Relaxed surfaces of Ta3Lu2Sn5Ru8ReOs (P1)

Miller indices refer to the conventional cell with roughly a = 7.8 Å, b = 7.8 Å, c = 6.4 Å, alpha = 65.9°, beta = 65.9°, gamma = 80.4°. A slab's termination, or an adsorbate's site, needn't be the most stable one. Unless it was free, the lattice is the bulk crystal's, which may come from another functional.

A (021) slab (6 Lu, 3 Os, 3 Re, 24 Ru, 15 Sn and 9 Ta atoms), relaxed in r2SCAN with the first 22 atoms held:
60
Lattice="7.8394 0 0 3.9056 11.3125 0 0 0 26.0968" pbc="T T F"
Ru 3.873 6.864 11.064
Sn 9.105 7.696 11.326
Ru 6.487 8.643 11.585
Ta 3.888 9.529 11.697
Re 9.186 10.429 11.949
Sn 2.628 0.007 12.059
Os 7.808 0.913 12.173
Ta 5.247 1.797 12.423
Ru 2.656 2.684 12.538
Sn 7.877 3.653 12.799
Ru 5.272 4.472 13.046
Lu 2.604 5.443 13.168
Ru 7.79 6.391 13.441
Sn 5.176 7.213 13.5
Ru 10.452 8.231 13.744
Ta 7.845 9.073 13.904
Ru 5.232 9.89 14.09
Sn 10.491 10.905 14.322
Ru 3.967 0.432 14.398
Lu 1.319 1.37 14.652
Ru 6.495 2.344 14.771
Sn 3.887 3.175 15.032
Sn 2.586 0.999 7.674
Sn 7.847 4.642 8.033
Ru 7.942 2.009 8.053
Ta 5.231 2.837 8.215
Re 2.625 3.637 8.303
Os 5.205 5.341 8.619
Ta 2.623 6.319 8.865
Sn 5.278 8.146 8.912
Ru 7.865 7.11 9.008
Lu 7.867 9.916 9.336
Ru 10.62 8.981 9.453
Sn 6.55 0.37 9.679
Ru 5.215 10.867 9.706
Ru 3.98 1.436 10.054
Ta 1.321 2.276 10.199
Ru 6.554 3.09 10.405
Sn 3.957 4.112 10.679
Ru 9.198 4.945 10.686
Lu 6.546 5.879 10.965
Ru 9.116 4.134 15.284
Ta 6.504 5.017 15.427
Re 3.944 5.91 15.65
Sn 9.106 6.828 15.751
Os 6.452 7.719 15.907
Ta 3.879 8.618 16.047
Ru 9.102 9.481 16.233
Sn 6.577 10.511 16.606
Ru 4.013 11.261 16.678
Lu 5.271 0.909 17.002
Ru 2.56 1.978 16.999
Ru 5.267 3.769 17.284
Sn 7.833 2.674 17.389
Ta 2.624 4.632 17.486
Ru 7.781 5.409 17.621
Ru 2.761 7.23 17.955
Ru 4.908 8.939 18.172
Sn 5.259 6.234 18.284
Lu 7.774 8.129 18.341

A (011) slab (4 Lu, 2 Os, 2 Re, 16 Ru, 10 Sn and 6 Ta atoms), relaxed in r2SCAN with the first 15 atoms held:
40
Lattice="7.8394 0 0 -1.3123 7.7374 0 0 0 25.7425" pbc="T T F"
Sn 2.628 4.443 10.854
Re 5.281 3.61 11.184
Ta -0.017 2.699 11.393
Ru 2.581 1.867 11.72
Sn 5.2 0.912 11.947
Ru 7.807 0.056 12.115
Lu 1.319 6.882 12.477
Ru 3.967 5.937 12.704
Sn 6.586 5.164 13.039
Ru 1.327 4.162 13.321
Ta 3.939 3.355 13.55
Ru 6.546 2.54 13.813
Sn 1.27 1.529 14.086
Ru 3.884 0.78 14.428
Lu 5.225 7.554 14.643
Sn 4.011 7.282 7.653
Ru 6.523 6.317 8.13
Sn 6.438 3.687 8.447
Ta 1.233 5.529 8.376
Ru 3.915 4.804 8.551
Lu 3.879 2.032 9.102
Ru 1.133 3.035 9.126
Sn 1.304 0.331 9.648
Ru 6.548 1.145 9.562
Ru 2.583 7.06 9.99
Ta 5.238 6.209 10.313
Os -0.043 5.313 10.556
Ru 0.063 6.69 14.989
Sn 2.698 5.762 15.177
Ru 5.286 4.798 15.466
Ta 0.065 4.062 15.59
Os 2.57 3.051 15.983
Sn 5.158 2.203 16.462
Ta 2.602 0.42 16.712
Re 0.05 1.574 16.679
Ru 3.931 7.312 16.987
Ru 1.165 5.499 17.382
Sn 6.548 6.664 17.57
Ru 7.12 3.64 17.81
Lu 3.889 4.697 17.919

A (100) slab (8 Lu, 4 Os, 4 Re, 32 Ru, 20 Sn and 12 Ta atoms), relaxed in r2SCAN with the first 32 atoms held:
80
Lattice="7.8479 0 0 2.6473 11.7101 0 0 0 29.5407" pbc="T T F"
Ru 2.608 3.028 11.959
Ru 1.376 5.763 11.964
Ru 7.855 8.883 11.959
Ru 6.624 11.618 11.964
Sn 1.373 0.624 12.628
Sn 6.621 6.479 12.628
Ta 7.853 3.522 12.654
Ta 5.253 9.378 12.654
Ru 6.635 1.144 13.377
Os 5.292 4.171 13.374
Ru 4.035 6.999 13.377
Os 2.692 10.026 13.374
Lu 3.952 1.755 14.11
Sn 2.637 4.681 14.145
Lu 9.2 7.61 14.11
Sn 7.884 10.536 14.145
Ru 1.26 2.302 14.773
Ru 7.797 5.234 14.768
Ru 6.507 8.157 14.773
Ru 5.196 11.089 14.768
Ta 0.019 0.007 15.549
Sn 6.575 2.923 15.542
Ta 5.267 5.862 15.549
Sn 3.975 8.779 15.542
Ru 5.326 0.617 16.295
Ru 4.037 3.547 16.293
Ru 2.726 6.472 16.295
Ru 9.284 9.402 16.293
Sn 2.639 1.175 16.929
Sn 7.887 7.03 16.929
Lu 1.342 4.105 16.959
Lu 6.59 9.96 16.959
Ru 7.653 4.94 7.813
Ru 5.053 10.795 7.813
Sn 7.835 0.015 8.234
Sn 5.234 5.87 8.234
Ta 6.54 2.97 8.574
Ta 3.94 8.825 8.574
Ru 5.447 0.554 9.224
Ru 4.098 3.648 9.243
Ru 2.846 6.409 9.224
Ru 9.345 9.503 9.243
Lu 2.656 1.171 9.642
Lu 7.904 7.026 9.642
Sn 1.425 4.089 9.728
Sn 6.672 9.945 9.728
Ru 7.825 1.799 10.562
Re 6.574 4.615 10.56
Ru 5.225 7.654 10.562
Re 3.974 10.47 10.56
Sn 5.194 2.285 11.298
Ta 4.006 5.278 11.251
Sn 2.594 8.14 11.298
Ta 9.254 11.133 11.251
Ru 6.509 4.69 17.64
Ru 3.908 10.545 17.64
Re 7.855 1.675 17.719
Re 5.255 7.53 17.719
Ta 5.265 2.343 18.437
Sn 3.907 5.239 18.448
Ta 2.665 8.198 18.437
Sn 9.155 11.094 18.448
Ru 3.905 0.084 19.119
Ru 2.659 2.851 19.123
Ru 9.152 5.939 19.119
Ru 7.906 8.706 19.123
Ta 1.303 0.551 19.798
Ta 6.55 6.406 19.798
Sn 7.885 3.631 19.854
Sn 5.285 9.486 19.854
Os 6.563 1.287 20.446
Ru 5.291 4.017 20.389
Os 3.963 7.142 20.446
Ru 2.691 9.872 20.389
Lu 2.665 4.666 21.302
Lu 7.913 10.521 21.302
Sn 3.968 1.753 21.369
Sn 9.216 7.608 21.369
Ru 1.263 2.095 21.595
Ru 6.511 7.95 21.595

A (1-11) slab (6 Lu, 3 Os, 3 Re, 24 Ru, 15 Sn and 9 Ta atoms), relaxed in r2SCAN with the first 23 atoms held:
60
Lattice="7.8356 0 0 3.8966 11.341 0 0 0 26.0767" pbc="T T F"
Lu 10.44 8.162 11.059
Ru 5.252 7.212 11.319
Sn 7.858 6.402 11.406
Os 2.614 5.358 11.618
Ta 5.236 4.528 11.794
Re 7.836 3.711 11.967
Sn 2.577 2.651 12.187
Ru 5.18 1.849 12.274
Lu 7.835 0.891 12.53
Ru 6.557 11.252 12.667
Sn 9.165 10.444 12.904
Ru 3.946 9.483 13.159
Ta 6.52 8.614 13.304
Ru 9.1 7.701 13.53
Sn 3.916 6.799 13.651
Ru 6.561 5.902 13.764
Ta 9.129 4.971 13.985
Ru 3.871 4.112 14.111
Sn 6.5 3.15 14.369
Ru 1.274 2.331 14.623
Lu 3.928 1.351 14.758
Ru 6.576 0.401 15.017
Sn 5.242 10.932 15.105
Sn 2.626 2.037 7.61
Ru 7.942 2.583 7.806
Os 4.887 0.68 8.127
Sn 9.2 9.342 8.213
Ta 0.045 0.037 8.259
Re 6.654 10.648 8.393
Lu 6.525 7.693 8.703
Ru 3.894 8.707 8.707
Sn 3.918 5.864 9.09
Ru 9.213 6.731 9.126
Ta 9.087 4.104 9.589
Ru 6.476 4.941 9.565
Ru 3.818 3.185 9.837
Sn 6.415 2.282 9.904
Ru 1.311 1.344 10.095
Ta 3.891 0.459 10.389
Ru 10.396 10.914 10.407
Sn 5.193 9.925 10.698
Ru 7.782 9.128 10.892
Os 7.847 9.895 15.304
Ta 10.471 9.056 15.516
Re 5.25 8.221 15.675
Sn 7.839 7.162 15.845
Ru 2.592 6.33 15.998
Ru 7.95 4.417 16.338
Lu 5.236 5.385 16.429
Ru 5.324 2.541 16.73
Sn 2.682 3.557 16.739
Ta 7.838 1.772 16.847
Ru 2.622 0.828 17.078
Ru 3.885 10.441 17.363
Sn 5.232 0.024 17.615
Ta 6.558 9.55 17.567
Ru 9.211 8.664 17.674
Ru 6.492 7.181 18.154
Sn 3.9 7.821 18.193
Lu 9.083 5.941 18.367
